Relaxed structures: P4/mmm CoPt(100) on P21/m PbTi3O7(100)

4 cells of CoPt(100) on 1 of PbTi3O7(100), with [001] along [010]; the film is strained by +2.6% and +0.3% in the plane and −1.6% along its normal. The learned potential PET-MAD placed the film on the substrate, for up to three pairs of terminations. DFT then relaxed up to 6 Å on each side of the interface, with the rest of the substrate held and the rest of the film rigid, and the same atoms of each slab alone.

The interface (20 Co, 42 O, 6 Pb, 20 Pt and 18 Ti atoms), relaxed in r2SCAN+rVV10:
106
Lattice="3.8079 0 0 0 10.7219 0 0 0 46.08" pbc="T T F"
Pb 2.676 4.617 6.936
O 1.058 6.358 7.281
O 0.904 3.631 7.937
O 0.967 9.135 8.374
O 2.85 0.628 8.5
Ti 2.87 9.646 8.742
Ti 0.983 7.157 8.829
O 2.878 7.548 9.195
Ti 0.921 3.531 9.762
O 0.952 5.494 9.82
O 2.834 3.2 9.905
O 0.935 1.581 10.257
Ti 2.84 1.295 10.398
O 2.861 9.925 10.581
O 0.963 7.807 11.128
Ti 2.865 8.136 11.443
O 0.942 3.971 11.787
Ti 0.963 5.779 11.76
O 2.862 6.202 11.777
O 2.846 1.447 12.259
O 2.856 8.655 13.119
Pb 0.952 0.259 13.362
Pb 2.856 3.487 13.453
O 0.952 5.813 13.696
O 0.952 2.308 14.492
O 2.856 10.488 15.033
O 0.952 8.257 15.078
Ti 2.856 8.668 15.058
Ti 0.952 6.254 15.41
O 2.856 6.673 15.732
O 0.952 4.526 16.233
Ti 0.952 2.537 16.332
O 2.856 2.223 16.496
O 0.952 0.587 16.837
Ti 2.856 0.273 17.001
O 2.856 9.005 17.1
O 0.952 6.858 17.601
Ti 2.856 7.278 17.923
O 0.952 3.043 18.3
Ti 0.952 4.864 18.275
O 2.856 5.274 18.255
O 2.856 0.502 18.841
O 2.856 7.719 19.637
Pb 0.952 10.045 19.88
Pb 2.856 2.55 19.971
O 0.952 4.876 20.214
O 0.952 1.387 21.039
O 2.855 9.567 21.546
O 0.952 7.303 21.589
Ti 2.856 7.762 21.577
Ti 0.952 5.326 21.919
O 2.856 5.697 22.229
O 0.952 3.589 22.824
Ti 0.951 1.599 22.886
O 2.855 1.29 23.019
O 0.951 10.383 23.352
Ti 2.854 10.11 23.545
O 2.855 8.051 23.552
O 0.952 5.87 24.061
Ti 2.856 6.281 24.317
Ti 0.951 3.815 24.807
O 0.952 2.107 24.865
O 2.856 4.319 25.03
O 2.854 10.247 25.383
Pb 0.944 8.707 25.787
O 2.86 6.824 25.999
Co 2.85 5.141 27.215
Co 2.849 10.715 27.293
Co 2.85 2.475 27.486
Co 2.844 7.777 27.684
Pt 0.947 3.831 28.385
Pt 0.946 1.141 28.524
Pt 0.944 6.43 28.625
Pt 0.945 9.214 28.557
Co 2.852 2.422 29.929
Co 2.851 5.05 29.925
Co 2.851 10.436 29.921
Co 2.854 7.73 30.069
Pt 0.948 1.006 31.22
Pt 0.948 3.672 31.191
Pt 0.95 9.053 31.238
Pt 0.95 6.351 31.258
Co 2.852 2.329 32.55
Co 2.852 5.009 32.55
Co 2.852 7.69 32.55
Co 2.852 10.37 32.55
Pt 0.948 0.989 33.865
Pt 0.948 3.669 33.865
Pt 0.948 6.35 33.865
Pt 0.948 9.03 33.865
Co 2.852 2.329 35.179
Co 2.852 5.009 35.179
Co 2.852 7.69 35.179
Co 2.852 10.37 35.179
Pt 0.948 0.989 36.494
Pt 0.948 3.669 36.494
Pt 0.948 6.35 36.494
Pt 0.948 9.03 36.494
Co 2.852 2.329 37.808
Co 2.852 5.009 37.808
Co 2.852 7.69 37.808
Co 2.852 10.37 37.808
Pt 0.948 0.989 39.123
Pt 0.948 3.669 39.123
Pt 0.948 6.35 39.123
Pt 0.948 9.03 39.123

The strained slab of P4/mmm CoPt(100) alone (20 Co and 20 Pt atoms), relaxed in r2SCAN+rVV10:
40
Lattice="3.8079 0 0 0 10.7219 0 0 0 25.6" pbc="T T F"
Co 2.852 2.475 7.128
Co 2.852 5.156 7.128
Co 2.852 7.836 7.128
Co 2.852 10.517 7.128
Pt 0.948 1.134 8.119
Pt 0.948 3.814 8.119
Pt 0.948 6.495 8.119
Pt 0.948 9.175 8.119
Co 2.852 2.481 9.562
Co 2.852 5.161 9.562
Co 2.852 7.842 9.562
Co 2.852 10.522 9.562
Pt 0.948 1.129 10.825
Pt 0.948 3.81 10.825
Pt 0.948 6.49 10.825
Pt 0.948 9.171 10.825
Co 2.852 2.484 12.143
Co 2.852 5.165 12.143
Co 2.852 7.845 12.143
Co 2.852 10.526 12.143
Pt 0.947 1.144 13.457
Pt 0.947 3.825 13.457
Pt 0.947 6.505 13.457
Pt 0.947 9.185 13.457
Co 2.852 2.484 14.772
Co 2.852 5.165 14.772
Co 2.852 7.845 14.772
Co 2.852 10.526 14.772
Pt 0.947 1.144 16.086
Pt 0.947 3.825 16.086
Pt 0.947 6.505 16.086
Pt 0.947 9.185 16.086
Co 2.852 2.484 17.401
Co 2.852 5.165 17.401
Co 2.852 7.845 17.401
Co 2.852 10.526 17.401
Pt 0.947 1.144 18.715
Pt 0.947 3.825 18.715
Pt 0.947 6.505 18.715
Pt 0.947 9.185 18.715

The interface (20 Co, 42 O, 6 Pb, 20 Pt and 18 Ti atoms), relaxed in r2SCAN+rVV10:
106
Lattice="3.8079 0 0 0 10.7219 0 0 0 46.08" pbc="T T F"
Pb 2.676 4.617 6.614
O 1.058 6.358 6.959
O 0.904 3.631 7.615
O 0.967 9.135 8.052
O 2.85 0.628 8.178
Ti 2.87 9.646 8.42
Ti 0.983 7.157 8.507
O 2.878 7.548 8.873
Ti 0.921 3.531 9.44
O 0.952 5.494 9.498
O 2.834 3.2 9.584
O 0.935 1.581 9.935
Ti 2.84 1.295 10.076
O 2.861 9.925 10.259
O 0.963 7.807 10.806
Ti 2.865 8.136 11.121
Ti 0.963 5.779 11.438
O 0.942 3.971 11.465
O 2.862 6.202 11.455
O 2.846 1.447 11.937
O 2.856 8.655 12.798
Pb 0.952 0.259 13.04
Pb 2.856 3.487 13.131
O 0.952 5.813 13.374
O 0.952 2.308 14.17
Ti 2.856 8.668 14.736
O 2.856 10.488 14.711
O 0.952 8.257 14.756
Ti 0.952 6.254 15.088
O 2.856 6.673 15.41
O 0.952 4.526 15.912
Ti 0.952 2.537 16.01
O 2.856 2.223 16.174
O 0.952 0.587 16.516
Ti 2.856 0.273 16.679
O 2.856 9.005 16.778
O 0.952 6.858 17.279
Ti 2.856 7.278 17.601
O 2.856 5.274 17.933
O 0.952 3.043 17.978
Ti 0.952 4.864 17.953
O 2.856 0.502 18.519
O 2.856 7.719 19.315
Pb 2.856 2.55 19.649
Pb 0.952 10.045 19.558
O 0.952 4.876 19.892
O 0.952 1.387 20.723
O 2.856 9.574 21.2
O 0.953 7.317 21.254
Ti 2.857 7.78 21.255
Ti 0.953 5.371 21.581
O 2.857 5.706 21.907
O 0.953 3.593 22.48
Ti 0.951 1.553 22.573
O 2.856 1.281 22.707
O 0.952 10.365 23.035
O 2.857 8.066 23.212
Ti 2.856 10.077 23.24
O 0.954 5.916 23.751
Ti 2.858 6.316 24.049
Ti 0.954 3.834 24.359
O 0.954 2.135 24.543
O 2.858 4.348 24.704
O 2.855 10.162 25.031
O 2.859 6.957 25.661
Pb 0.948 8.871 25.729
Pt 2.846 1.818 27.625
Pt 2.846 4.46 27.6
Pt 2.847 7.123 27.684
Pt 2.848 9.908 27.683
Co 0.943 3.136 28.896
Co 0.943 0.523 28.955
Co 0.943 5.798 28.956
Co 0.943 8.488 29.003
Pt 2.846 4.483 30.235
Pt 2.847 1.81 30.256
Pt 2.846 7.166 30.263
Pt 2.847 9.847 30.276
Co 0.943 0.474 31.614
Co 0.943 3.143 31.592
Co 0.942 5.832 31.602
Co 0.943 8.487 31.607
Pt 2.847 1.802 32.889
Pt 2.847 4.482 32.889
Pt 2.847 7.163 32.889
Pt 2.847 9.843 32.889
Co 0.943 0.461 34.204
Co 0.943 3.142 34.204
Co 0.943 5.822 34.204
Co 0.943 8.503 34.204
Pt 2.847 1.802 35.518
Pt 2.847 4.482 35.518
Pt 2.847 7.163 35.518
Pt 2.847 9.843 35.518
Co 0.943 0.461 36.833
Co 0.943 3.142 36.833
Co 0.943 5.822 36.833
Co 0.943 8.503 36.833
Pt 2.847 1.802 38.147
Pt 2.847 4.482 38.147
Pt 2.847 7.163 38.147
Pt 2.847 9.843 38.147
Co 0.943 0.461 39.462
Co 0.943 3.142 39.462
Co 0.943 5.822 39.462
Co 0.943 8.503 39.462

The strained slab of P4/mmm CoPt(100) alone (20 Co and 20 Pt atoms), relaxed in r2SCAN+rVV10:
40
Lattice="3.8079 0 0 0 10.7219 0 0 0 25.6" pbc="T T F"
Pt 2.846 1.804 6.905
Pt 2.846 4.484 6.905
Pt 2.846 7.165 6.905
Pt 2.846 9.845 6.905
Co 0.942 0.464 8.188
Co 0.942 3.144 8.188
Co 0.942 5.824 8.188
Co 0.942 8.505 8.188
Pt 2.846 1.803 9.523
Pt 2.846 4.484 9.523
Pt 2.846 7.164 9.523
Pt 2.846 9.845 9.523
Co 0.942 0.462 10.865
Co 0.942 3.142 10.865
Co 0.942 5.823 10.865
Co 0.942 8.503 10.865
Pt 2.846 1.803 12.143
Pt 2.846 4.484 12.143
Pt 2.846 7.164 12.143
Pt 2.846 9.845 12.143
Co 0.942 0.463 13.457
Co 0.942 3.143 13.457
Co 0.942 5.824 13.457
Co 0.942 8.504 13.457
Pt 2.846 1.803 14.772
Pt 2.846 4.484 14.772
Pt 2.846 7.164 14.772
Pt 2.846 9.845 14.772
Co 0.942 0.463 16.086
Co 0.942 3.143 16.086
Co 0.942 5.824 16.086
Co 0.942 8.504 16.086
Pt 2.846 1.803 17.401
Pt 2.846 4.484 17.401
Pt 2.846 7.164 17.401
Pt 2.846 9.845 17.401
Co 0.942 0.463 18.715
Co 0.942 3.143 18.715
Co 0.942 5.824 18.715
Co 0.942 8.504 18.715
